Relaxed structures: amorphous SiO2/HfO2 with an oxide layer of 75% Pm and 25% Nb

Each slab has the added oxide between SiO2 below and HfO2 above. Learned potentials melted, quenched and relaxed it. DFT then relaxed only its middle, for up to 12 steps.

A slab (Hf24Nb2O110Pm6Si24), relaxed in r2SCAN:
166
Lattice="10.5 0 0 0 10.5 0 0 0 30" pbc="T T F"
O 8.393 4.509 5.398
O 8.244 7.063 5.388
O 7.973 9.884 5.472
O 0.347 5.81 5.609
O 7.394 2.097 5.74
O 5.726 4.216 5.873
O 3.001 4.612 5.902
Si 9.213 5.822 5.924
O 9.852 1.128 6.076
Si 8.248 0.815 6.248
Si 7.237 3.66 6.176
Si 8.273 8.459 6.229
O 0.649 3.451 6.319
Si 1.443 4.853 6.412
O 4.195 2.248 6.509
Si 4.308 3.884 6.596
O 9.821 8.393 6.666
Si 0.405 1.994 6.956
O 1.873 1.411 7.207
O 1.326 9.439 7.476
Si 3.43 1.327 7.597
O 9.158 5.789 7.551
O 7.431 8.527 7.645
O 3.8 10.243 7.701
O 7.784 0.582 7.802
O 7.485 3.846 7.789
O 1.698 5.361 7.943
Si 0.031 8.687 8.069
O 4.382 4.26 8.2
O 3.086 7.684 8.263
Si 2.68 9.255 8.324
O 10.147 2.132 8.352
Si 8.338 4.94 8.647
Si 7.905 9.722 8.683
Si 1.965 6.646 8.882
O 0.535 7.417 8.939
O 9.495 9.501 9.013
O 3.798 1.893 9.069
Si 3.432 3.452 9.355
O 1.733 3.393 9.472
O 9.562 4.264 9.548
Si 0.121 3.04 9.619
O 7.57 5.825 9.796
O 2.478 9.82 9.836
O 7.049 9.724 10.016
O 2.313 6.073 10.349
O 4.042 3.75 10.804
O 10.288 2.242 11.026
Si 2.335 0.036 11.282
O 2.536 1.644 11.428
Si 7.658 6.326 11.363
Si 7.763 9.413 11.429
O 8.428 7.901 11.463
O 0.774 10.282 11.676
O 8.758 0.102 11.793
Si 1.932 5.809 11.936
O 6.173 6.836 11.887
Si 10.158 0.907 12.009
Si 3.276 2.994 12.049
O 0.388 5.958 12.307
O 3.292 9.796 12.337
O 2.137 4.17 12.377
O 8.383 5.434 12.46
O 6.528 9.421 12.49
O 2.808 6.8 12.822
Si 6.176 7.901 13.122
O 4.221 2.513 13.201
O 10.251 1.454 13.497
Pm 10.373 3.874 13.52
Pm 4.93 0.469 13.744
Pm 9.481 7.206 13.793
O 4.836 8.205 13.921
Hf 2.769 8.483 13.914
O 7.248 7.627 14.274
O 0.869 8.252 14.596
O 6.696 1.597 14.687
O 1.631 2.885 14.932
O 3.063 10.295 14.998
O 10.464 5.62 15.12
O 9.47 3.085 15.53
O 3.193 7.718 15.774
Pm 0.012 1.226 15.919
O 6.601 5.369 15.892
O 5.511 10.059 15.886
O 4.535 3.376 15.979
O 2.441 5.282 16.143
Hf 1.302 6.997 16.213
Pm 5.565 7.535 16.16
Nb 2.629 3.486 16.299
O 9.127 7.395 16.334
Nb 6.775 1.131 16.406
O 8.419 0.353 16.564
Si 5.773 4.202 16.662
Pm 8.82 4.809 16.71
Hf 3.621 10.119 16.948
O 6.909 3.095 17.046
O 2.358 1.295 17.14
O 1.609 8.937 17.542
O 5.124 1.069 17.701
Si 8.46 7.765 17.723
O 1.416 3.531 17.844
O 7.086 8.626 17.779
O 5.116 5.017 17.907
O 0.629 6.436 18.034
O 4.407 8.509 18.015
O 10.333 1.484 18.392
O 8.107 6.372 18.519
O 9.332 8.68 18.767
O 7.414 1.325 19.019
Hf 1.925 1.579 19.097
O 9.191 4.097 19.153
Hf 0.967 4.837 19.303
Hf 0.808 8.466 19.251
Hf 7.667 9.905 19.421
O 3.521 0.112 19.456
O 3.576 2.762 19.454
Hf 5.155 1.515 19.63
O 2.738 5.379 19.654
Hf 9.243 2.078 19.832
Hf 4.597 4.916 19.823
Hf 4.205 8.582 19.969
O 1.073 10.401 20.103
O 5.92 3.352 20.324
O 5.347 6.818 20.274
O 0.839 2.961 20.407
Hf 8.568 5.748 20.364
O 10.466 6.392 20.446
O 2.342 7.888 20.428
O 5.919 10.047 20.482
O 9.011 0.081 20.604
O 7.889 7.446 21.375
O 10.22 8.576 21.688
O 9.477 4.44 21.773
O 4.487 5.004 21.935
Hf 0.412 0.034 22.009
O 7.117 1.623 22.044
O 4.504 1.625 22.095
O 9.825 1.727 22.072
O 7.015 5.07 22.053
O 4.554 8.474 22.059
O 1.732 5.097 22.278
Hf 1.063 7.093 22.26
Hf 5.994 3.351 22.43
Hf 0.662 3.295 22.537
Hf 6.1 6.884 22.46
O 1.804 1.438 22.602
Hf 5.901 0.064 22.773
O 1.826 9.042 22.808
Hf 8.675 8.306 23.132
O 6.7 8.832 23.262
Hf 8.586 4.998 23.456
O 9.979 6.73 23.468
Hf 8.454 1.684 23.609
Hf 3.28 5.1 23.58
O 9.414 10.205 23.571
Hf 3.38 1.82 23.741
Hf 3.52 8.447 23.717
O 7.348 3.437 23.939
O 4.627 3.421 23.971
O 4.705 6.712 23.979
O 7.549 6.672 23.958
O 2.251 6.855 24.021
O 2.149 3.43 24.143
O 9.823 3.354 24.09
O 4.081 10.402 24.166
O 6.838 0.741 24.348

A slab (Hf24Nb2O110Pm6Si24), relaxed in r2SCAN:
166
Lattice="10.5 0 0 0 10.5 0 0 0 30" pbc="T T F"
O 4.413 2.258 5.492
O 3.94 5.146 5.543
O 2.058 3.404 5.681
O 4.41 7.723 5.797
O 5.436 10.142 5.884
O 2.868 0.084 5.953
Si 3.628 3.621 6.026
O 1.858 6.798 5.952
O 9.622 7.086 6.001
Si 4.308 0.776 6.241
O 0.536 1.276 6.19
O 7.02 7.79 6.158
Si 3.434 6.524 6.279
Si 5.616 8.594 6.448
O 0.703 9.109 6.371
O 10.113 3.799 6.522
Si 0.883 2.815 6.61
O 7.891 5.193 6.631
Si 0.564 7.515 6.628
Si 1.424 10.497 6.69
Si 8.194 6.815 6.752
O 8.135 2.381 7.343
Si 8.693 3.921 7.295
O 3.928 3.719 7.615
O 4.317 1.161 7.833
O 3.536 6.479 7.888
O 1.507 2.741 8.127
O 5.439 8.671 8.064
O 0.491 7.145 8.225
O 1.609 0.13 8.312
O 8.406 7.182 8.332
O 6.822 0.281 8.361
Si 7.302 1.797 8.627
Si 4.563 2.6 8.57
O 6.127 2.892 8.668
O 8.848 4.271 8.856
Si 1.221 1.483 9.114
Si 6.03 9.64 9.215
O 10.125 1.452 9.28
Si 9.74 7.282 9.271
Si 4.022 6.348 9.417
O 5.481 5.584 9.59
O 9.911 8.695 10.025
O 3.978 2.716 10.052
O 5.158 0.107 10.248
O 7.837 1.728 10.165
O 2.92 5.468 10.214
O 6.734 8.679 10.284
Si 8.923 4.559 10.435
O 9.628 6.043 10.402
O 4.279 7.688 10.368
O 1.782 1.526 10.603
Si 9.367 1.652 10.683
Si 5.993 5.378 11.122
O 9.602 3.238 11.197
O 7.418 4.576 11.183
Si 3.047 2.251 11.286
Si 5.58 8.112 11.298
O 9.732 0.361 11.62
Si 9.918 9.187 11.593
Si 3.083 5.073 11.793
Si 5.191 0.351 11.887
O 6.296 6.788 11.872
O 4.735 4.823 12.008
O 2.522 3.57 12.07
O 3.805 1.168 12.197
O 8.616 8.512 12.252
O 0.785 8.592 12.288
O 5.144 9.242 12.4
O 2.338 6.235 12.61
O 6.351 1.035 12.736
Si 1.157 7.247 13.235
O 10.286 6.423 13.392
Pm 7.253 3.066 13.811
Nb 8.456 7.324 13.784
O 6.699 7.666 14.347
O 8.011 5.453 14.494
O 1.847 7.793 14.603
O 9.185 3.061 14.923
O 9.214 8.483 14.879
Pm 5.963 9.793 14.965
O 5.72 3.811 15.189
O 4.246 0.703 15.513
O 7.018 1.461 15.608
O 4.545 8.063 15.887
O 3.575 5.644 15.989
Pm 5.94 6.072 16.003
Hf 9.283 4.971 16.079
Nb 2.862 7.372 16.22
O 10.292 0.388 16.259
Pm 2.058 0.848 16.361
Hf 5.098 2.32 16.42
Hf 8.879 1.728 16.458
O 10.498 6.427 16.467
O 3.179 2.95 16.768
O 7.226 9.237 16.762
Pm 9.597 8.462 17.113
O 2.512 9.212 17.202
O 7.938 5.856 17.259
O 9.197 3.456 17.483
O 2.415 6.543 17.939
O 5.423 3.351 18.094
Hf 3.475 4.533 18.095
O 5.144 0.754 18.246
O 8.259 0.849 18.214
O 5.016 5.965 18.224
O 1.901 1.046 18.581
Hf 6.754 9.901 18.552
O 1.644 4.376 19.042
Hf 3.352 9.811 19.038
O 0.356 8.173 19.127
O 5.206 8.758 19.103
O 8.162 8.506 19.206
Pm 8.417 4.854 19.38
Hf 5.339 2.13 19.848
O 3.647 3.2 19.839
Hf 1.623 6.574 19.769
Hf 8.727 1.597 20.032
Hf 1.738 2.477 19.96
O 7.224 2.997 20.006
Hf 5.009 6.917 19.957
O 2.941 8.207 20.025
O 10.216 2.863 20.068
O 6.845 0.459 20.444
O 3.506 0.663 20.517
O 3.415 5.766 20.481
O 6.737 5.973 20.487
O 10.194 6.125 20.483
Hf 9.514 8.415 20.52
O 10.008 10.482 20.522
O 1.587 1.831 22.118
O 5.088 1.829 22.115
O 8.589 1.829 22.116
O 1.587 7.082 22.125
O 5.087 7.08 22.12
O 8.592 7.079 22.123
O 1.589 4.556 22.318
O 5.088 4.555 22.316
O 8.591 4.554 22.316
O 1.59 9.804 22.315
O 5.09 9.803 22.312
O 8.593 9.802 22.315
Hf 3.34 0.418 22.601
Hf 6.842 0.417 22.6
Hf 10.341 0.418 22.602
Hf 3.339 5.67 22.608
Hf 6.84 5.668 22.607
Hf 10.34 5.67 22.609
Hf 1.589 3.082 23.704
Hf 5.089 3.08 23.701
Hf 8.59 3.08 23.702
Hf 1.59 8.335 23.708
Hf 5.09 8.333 23.704
Hf 8.592 8.332 23.706
O 3.342 1.787 24.071
O 6.84 1.788 24.069
O 10.337 1.786 24.074
O 3.338 4.228 24.131
O 6.84 4.228 24.129
O 10.34 4.227 24.131
O 3.345 7.039 24.08
O 6.837 7.039 24.075
O 10.338 7.037 24.084
O 3.339 9.48 24.128
O 6.841 9.48 24.127
O 10.342 9.479 24.131

A slab (Hf24Nb2O110Pm6Si24), relaxed in r2SCAN:
166
Lattice="10.5 0 0 0 10.5 0 0 0 29" pbc="T T F"
O 0.461 9.756 5.011
O 0.655 1.933 5.116
O 9.621 7.134 5.206
O 3.019 0.403 5.444
O 9.746 4.379 5.51
Si 1.363 0.512 5.62
Si 9.87 8.713 5.704
O 8.379 9.39 5.694
Si 10.28 2.947 6.101
O 5.738 10.232 6.123
Si 9.252 5.818 6.154
Si 4.124 10.233 6.501
O 8.962 2.128 6.639
O 7.651 5.815 6.559
O 4.944 6.432 6.637
O 3.642 8.702 6.562
Si 7.14 9.61 6.751
O 2.16 6.698 7.1
O 1.25 0.537 7.237
O 0.056 8.493 7.157
Si 3.674 7.267 7.272
O 0.745 3.134 7.417
Si 6.43 6.566 7.352
O 6.796 8.162 7.415
O 10.139 5.967 7.51
Si 0.728 7.141 7.753
O 7.773 0.113 7.865
O 4.055 0.388 7.995
Si 8.644 1.46 8.091
Si 0.999 1.764 8.273
O 10.058 1.268 8.884
O 6.143 5.999 8.873
O 3.961 7.389 8.868
O 7.85 2.531 9.116
O 2.212 1.77 9.279
O 0.905 7.267 9.347
Si 3.705 1.118 9.398
Si 5.162 6.863 9.827
O 4.675 2.279 9.91
O 8.853 7.306 10.172
Si 10.399 7.117 10.582
O 6.176 7.862 10.556
O 3.579 10.491 10.554
Si 8.184 2.902 10.69
O 9.735 3.398 10.681
O 1.986 3.871 10.852
O 4.388 5.969 10.966
O 7.96 9.566 11.003
Si 7.693 7.979 11.146
Si 0.516 4.095 11.358
O 0.058 5.694 11.377
O 8.029 1.547 11.519
Pm 4.124 3.686 11.455
O 7.237 3.964 11.618
O 0.437 8.125 11.736
O 3.793 8.339 11.887
Si 3.546 9.913 12.041
Si 8.505 0.127 12.062
O 10.14 0.108 12.102
Si 3.853 6.806 12.388
O 7.889 7.447 12.628
Si 0.582 9.458 12.69
O 2.076 10.052 12.73
O 2.451 6.194 12.799
O 4.602 0.223 12.985
O 0.514 3.758 12.96
Si 6.957 3.972 13.314
O 5.04 6.573 13.381
O 5.378 3.542 13.489
O 8.036 10.358 13.578
Pm 0.398 6.374 13.705
O 8.004 2.88 13.896
O 0.155 8.764 14.093
O 7.302 5.189 14.361
Si 0.636 3.172 14.468
Si 4.81 0.213 14.636
Pm 6.645 7.429 14.552
O 10.494 1.734 14.733
Hf 8.379 1.319 14.954
O 4.767 9.118 15.009
O 2.157 3.458 15.099
O 6.122 1.065 15.172
O 10.426 4.465 15.223
O 3.593 1.044 15.328
O 9.172 7.13 15.516
O 1.986 6.4 15.571
Pm 4.632 3.057 15.797
O 4.909 6.668 16.114
Nb 10.109 8.623 16.128
Hf 3.389 7.98 16.176
O 1.48 9.085 16.239
O 8.995 10.137 16.274
Nb 1.594 4.791 16.626
Pm 8.46 4.76 16.557
O 8.574 2.313 16.723
Pm 1.823 0.78 17.14
O 0.893 3.075 17.446
O 6.292 4.296 17.422
O 3.337 4.533 17.385
O 0.123 5.76 17.352
O 3.746 9.616 17.529
O 3.622 2.007 17.862
O 6.931 6.941 17.925
O 6.683 9.807 17.879
O 6.505 1.813 18.029
Hf 5.153 6.01 18.042
O 3.279 7.13 18.004
O 10.124 8.215 18
Hf 8.241 0.701 18.11
Hf 5.025 0.483 18.414
O 10.297 0.775 18.505
O 9.022 4.472 18.954
Hf 10.393 2.856 19.252
Hf 6.581 3.31 19.343
Hf 10.343 6.092 19.284
O 1.85 9.946 19.261
Hf 3.154 3.411 19.375
Hf 6.935 8.377 19.358
Hf 3.299 8.559 19.424
O 1.304 4.605 19.506
O 4.905 4.531 19.553
Hf 10.479 9.35 19.63
O 8.487 9.805 19.641
O 8.424 2.085 19.787
O 5.13 7.227 19.817
O 5.004 2.036 19.946
O 1.664 2.074 19.935
O 1.339 7.436 19.928
O 4.983 9.721 19.875
O 8.684 7.164 19.962
O 3.293 3.23 21.538
O 6.794 3.231 21.538
O 10.296 3.229 21.54
O 3.296 8.48 21.535
O 6.798 8.482 21.535
O 10.298 8.481 21.534
O 3.295 0.703 21.73
O 6.797 0.705 21.732
O 10.295 0.702 21.734
O 3.296 5.953 21.733
O 6.793 5.953 21.733
O 10.292 5.953 21.734
Hf 1.545 1.817 22.022
Hf 5.046 1.818 22.02
Hf 8.547 1.818 22.023
Hf 1.544 7.067 22.018
Hf 5.045 7.069 22.019
Hf 8.543 7.067 22.02
Hf 3.294 4.481 23.122
Hf 6.792 4.481 23.122
Hf 10.294 4.481 23.124
Hf 3.295 9.731 23.12
Hf 6.796 9.732 23.12
Hf 10.295 9.729 23.121
O 1.546 0.376 23.548
O 5.044 0.377 23.544
O 8.544 0.378 23.549
O 1.545 3.185 23.495
O 5.044 3.185 23.492
O 8.546 3.186 23.495
O 1.544 5.627 23.545
O 5.044 5.627 23.547
O 8.541 5.627 23.548
O 1.544 8.435 23.489
O 5.047 8.437 23.49
O 8.545 8.436 23.491

A slab (Hf24Nb2O110Pm6Si24), relaxed in r2SCAN:
166
Lattice="10.5 0 0 0 10.5 0 0 0 30" pbc="T T F"
O 3.448 8.718 5.498
O 6.03 9.548 5.628
O 0.634 7.739 5.653
O 8.596 8.468 5.986
O 4.009 0.845 6.094
Si 2.166 7.961 6.224
Si 4.506 9.771 6.209
O 7.993 0.663 6.259
O 9.42 3.087 6.378
O 2.666 6.396 6.45
Si 7.485 9.611 6.401
O 9.349 5.873 6.469
Si 9.773 7.464 6.542
O 10.472 0.589 6.644
O 3.148 3.468 6.562
Si 9.185 1.55 6.937
Si 3.411 1.947 7.157
Si 9.834 4.478 7.183
Si 2.521 4.906 7.158
O 0.948 4.583 7.332
O 1.863 9.152 7.338
Si 1.078 0.036 7.7
O 2.069 1.305 7.815
O 4.611 9.432 7.807
O 7.209 9.273 7.963
O 10.144 7.732 8.119
O 8.902 1.745 8.538
O 4.399 2.02 8.454
O 3.348 5.159 8.515
O 9.188 4.302 8.672
Si 5.838 8.989 8.761
O 0.243 10.16 9.039
O 5.655 7.423 9.15
Si 10.225 8.689 9.418
Si 8.992 2.945 9.615
Si 2.871 4.917 10.032
Si 3.998 2.197 10.069
O 5.87 9.831 10.142
O 2.879 3.335 10.237
O 1.416 5.413 10.292
O 3.356 8.141 10.311
O 8.876 8.634 10.295
Si 4.663 7.173 10.413
O 7.724 3.332 10.539
O 0.804 8.094 10.476
O 3.271 0.952 10.83
O 10.017 2.415 10.774
O 4.135 5.696 10.824
O 8.147 5.964 10.904
O 5.202 2.668 11.056
Si 2.143 8.279 11.396
Si 7.849 4.571 11.591
Pm 10.367 6.111 11.634
O 5.451 7.755 11.723
Si 5.98 9.31 11.668
O 9.842 10.414 11.831
Si 8.94 9.079 11.891
Si 10.097 1.49 12.147
Si 2.488 0.73 12.247
O 2.124 9.668 12.188
O 7.433 9.497 12.295
O 1.179 1.626 12.509
Si 5.301 3.363 12.538
O 6.501 4.484 12.528
O 2.074 7.081 12.459
O 5.064 10.206 12.599
O 9.032 4.564 12.761
O 9.41 7.88 12.845
O 4.04 4.07 13.166
O 9.194 1.812 13.437
O 5.826 2.112 13.53
O 3.33 1.122 13.629
Pm 3.848 6.283 13.65
Si 4.903 0.768 13.791
Pm 8.015 6.099 14.211
O 6.007 7.084 14.219
O 3.847 8.566 14.568
Pm 7.841 1.232 15.075
O 5.513 0.222 15.171
O 2.267 5.443 15.213
O 7.842 9.515 15.206
Hf 5.955 8.591 15.437
O 9.895 6.605 15.483
O 1.212 10.147 15.499
O 7.217 4.803 15.956
Hf 2.748 9.05 16.09
Pm 1.117 1.762 16.276
Nb 0.864 5.794 16.307
Pm 9.757 8.934 16.434
O 9.58 0.923 16.585
O 0.088 4.012 16.576
O 7.271 7.371 16.601
O 1.488 7.648 16.739
O 4.57 8.038 16.863
Si 7.252 5.848 17.151
O 3.455 0.095 17.305
O 8.491 5.628 18.196
O 6.024 5.77 18.326
O 8.348 9.657 18.301
O 0.568 9.816 18.33
O 3.211 2.526 18.45
O 0.753 5.639 18.368
O 0.556 2.301 18.498
O 5.672 2.316 18.482
O 8.464 2.48 18.479
O 3.464 5.809 18.582
Hf 9.798 4.072 18.692
Hf 4.63 7.512 18.735
Hf 9.552 0.717 18.772
Nb 4.455 0.751 18.797
O 5.484 9.54 18.753
Hf 4.414 4.086 18.983
O 2.94 7.997 19.645
O 2.979 0.526 20.007
Hf 7.126 2.436 20.047
Hf 1.856 5.994 19.974
Hf 1.5 9.371 20.019
Hf 7.204 9.379 19.974
Hf 1.845 2.402 20.054
Hf 7.352 5.968 20.119
O 8.242 7.683 20.195
O 8.199 0.679 20.334
O 8.336 4.189 20.296
O 0.497 4.126 20.415
O 3.005 4.142 20.388
O 5.74 7.508 20.439
O 0.433 0.702 20.519
O 5.641 0.813 20.503
O 5.751 4.144 20.474
O 0.607 7.612 20.523
O 1.635 5.907 22.149
O 1.633 2.418 22.154
O 6.882 2.408 22.155
O 6.884 5.91 22.152
O 1.635 9.41 22.153
O 6.885 9.404 22.154
O 4.357 2.408 22.348
O 9.605 2.413 22.345
O 4.359 5.908 22.345
O 9.608 5.91 22.342
O 4.359 9.407 22.345
O 9.611 9.413 22.347
Hf 0.223 0.663 22.638
Hf 5.474 0.657 22.638
Hf 0.226 4.162 22.635
Hf 5.474 4.159 22.637
Hf 0.226 7.659 22.633
Hf 5.477 7.657 22.638
Hf 2.889 2.409 23.736
Hf 8.139 2.41 23.738
Hf 2.89 5.907 23.733
Hf 8.142 5.908 23.735
Hf 2.89 9.406 23.735
Hf 8.14 9.408 23.736
O 1.597 0.665 24.107
O 6.846 0.659 24.108
O 1.598 4.165 24.111
O 6.849 4.162 24.108
O 1.598 7.659 24.105
O 6.849 7.66 24.111
O 4.037 0.656 24.16
O 9.287 0.661 24.163
O 4.039 4.158 24.161
O 9.29 4.16 24.161
O 4.039 7.657 24.162
O 9.29 7.658 24.157

A slab (Hf24Nb2O110Pm6Si24), relaxed in r2SCAN:
166
Lattice="10.5 0 0 0 10.5 0 0 0 29" pbc="T T F"
O 6.463 9.793 5.038
O 0.962 0.732 5.092
O 8.982 10.395 5.099
O 3.79 0.089 5.32
O 9.45 2.54 5.34
O 8.366 7.775 5.276
O 7.145 3.904 5.419
O 9.337 5.275 5.649
Si 7.912 9.303 5.617
Si 9.97 1.032 5.699
O 4.889 5.607 5.722
O 4.597 8.189 5.767
Si 5.062 9.721 5.876
Si 2.286 0.317 5.956
O 4.737 3.018 5.962
Si 8.681 3.822 5.987
Si 5.747 4.28 6.154
Si 9.066 6.73 6.331
Si 4.341 6.861 6.627
O 0.046 7.358 6.661
O 1.889 9.407 6.668
O 2.49 1.681 6.829
O 2.732 6.909 6.973
Si 3.699 2.698 7.152
Si 1.471 7.931 7.225
O 9.979 0.842 7.315
O 7.829 9.237 7.251
O 5.452 10.163 7.415
O 8.748 3.639 7.607
O 8.011 6.479 7.591
O 3.157 4.156 7.692
O 6.177 4.528 7.705
O 5.326 6.929 7.937
O 0.675 4.201 8.331
Si 6.609 5.971 8.311
Si 6.807 9.943 8.306
O 4.516 2.015 8.371
O 7.656 0.785 8.703
Si 9.278 0.767 8.763
Si 9.76 3.639 8.826
O 1.091 8.147 8.825
Si 2.215 4.263 8.977
O 9.774 2.147 9.536
O 9.709 9.906 9.473
O 2.619 5.668 9.612
O 6.088 9.424 9.703
Si 4.003 2.027 9.906
O 2.587 2.929 9.892
O 7.04 5.973 9.864
Si 10.418 8.509 9.905
O 9.302 4.595 10.029
O 9.35 7.291 10.055
O 3.784 8.1 10.223
O 3.75 0.435 10.271
Si 8.517 5.982 10.598
Si 4.674 9.461 10.619
Si 3.19 6.664 10.778
O 4.998 2.749 10.953
O 0.451 8.906 11.393
O 4.237 5.817 11.652
O 1.844 6.804 11.651
O 8.557 5.626 12.124
O 7.433 2.797 12.22
Pm 9.563 3.383 12.181
O 4.725 9.636 12.176
Si 5.844 2.894 12.368
Si 1.11 7.93 12.534
Pm 2.755 0.431 12.803
O 1.175 2.233 12.92
O 5.188 1.66 13.227
O 5.557 4.294 13.243
Si 4.443 5.576 13.282
O 2.153 8.796 13.362
O 0.079 7.163 13.514
O 4.914 6.992 13.912
O 10.172 4.445 14.034
O 3.09 5.104 14.075
Si 10.091 6.008 14.555
Pm 1.652 3.383 14.803
O 3.269 1.203 14.863
O 7.373 1.749 14.885
O 8.571 6.217 15.035
Nb 5.135 1.127 15.11
Pm 6.827 7.781 15.056
O 8.577 9.666 15.166
Pm 7.365 4.174 15.328
Pm 2.635 7.526 15.437
O 0.72 6.002 15.738
O 5.533 9.812 15.664
O 10.102 2.065 15.822
Nb 8.605 0.78 15.924
O 6.027 5.804 15.915
O 1.32 9.227 15.877
O 5.342 2.701 16.004
O 7.129 0.805 17.397
O 1.675 3.97 17.416
O 6.952 7.844 17.431
O 4.399 7.688 17.509
O 1.634 0.762 17.642
O 6.999 4.043 17.575
O 9.636 4.187 17.638
O 1.818 7.423 17.611
O 9.613 0.42 17.678
O 4.496 0.718 17.713
O 9.777 7.636 17.703
Hf 0.637 9.317 17.663
Hf 0.416 2.38 17.924
O 4.477 4.22 17.881
Hf 0.435 5.848 17.898
Hf 5.708 5.921 17.88
Hf 5.635 9.425 17.891
Hf 5.661 2.48 18.1
Hf 8.357 7.731 19.121
Hf 8.298 0.605 19.247
Hf 2.983 0.669 19.165
Hf 2.973 4.116 19.204
Hf 8.319 4.173 19.18
O 7.189 5.957 19.238
Hf 3.085 7.594 19.197
O 1.944 9.357 19.265
O 7.078 9.471 19.324
O 1.855 5.788 19.398
O 1.848 2.424 19.47
O 7.137 2.38 19.483
O 9.666 2.368 19.563
O 9.67 5.886 19.615
O 4.425 6.015 19.635
O 4.426 9.352 19.577
O 4.363 2.383 19.675
O 9.605 9.397 19.683
O 3.25 0.649 21.312
O 8.503 0.655 21.298
O 3.251 4.139 21.319
O 8.503 4.151 21.298
O 3.253 7.637 21.312
O 8.505 7.649 21.296
O 0.528 0.651 21.508
O 5.774 0.651 21.496
O 0.529 4.149 21.511
O 5.776 4.149 21.502
O 5.777 7.647 21.492
O 0.531 7.652 21.503
Hf 4.656 2.399 21.798
Hf 9.913 2.401 21.79
Hf 4.659 5.897 21.797
Hf 9.914 5.901 21.786
Hf 4.66 9.397 21.789
Hf 9.915 9.401 21.787
Hf 1.996 0.647 22.899
Hf 7.244 0.652 22.881
Hf 1.994 4.146 22.903
Hf 7.248 4.152 22.883
Hf 1.996 7.646 22.897
Hf 7.247 7.651 22.878
O 8.535 9.402 23.248
O 0.844 2.398 23.327
O 3.287 2.392 23.276
O 6.095 2.401 23.317
O 8.534 2.405 23.255
O 0.843 5.901 23.323
O 3.286 5.896 23.271
O 6.096 5.904 23.317
O 8.535 5.905 23.25
O 0.845 9.399 23.324
O 3.287 9.393 23.26
O 6.096 9.401 23.311
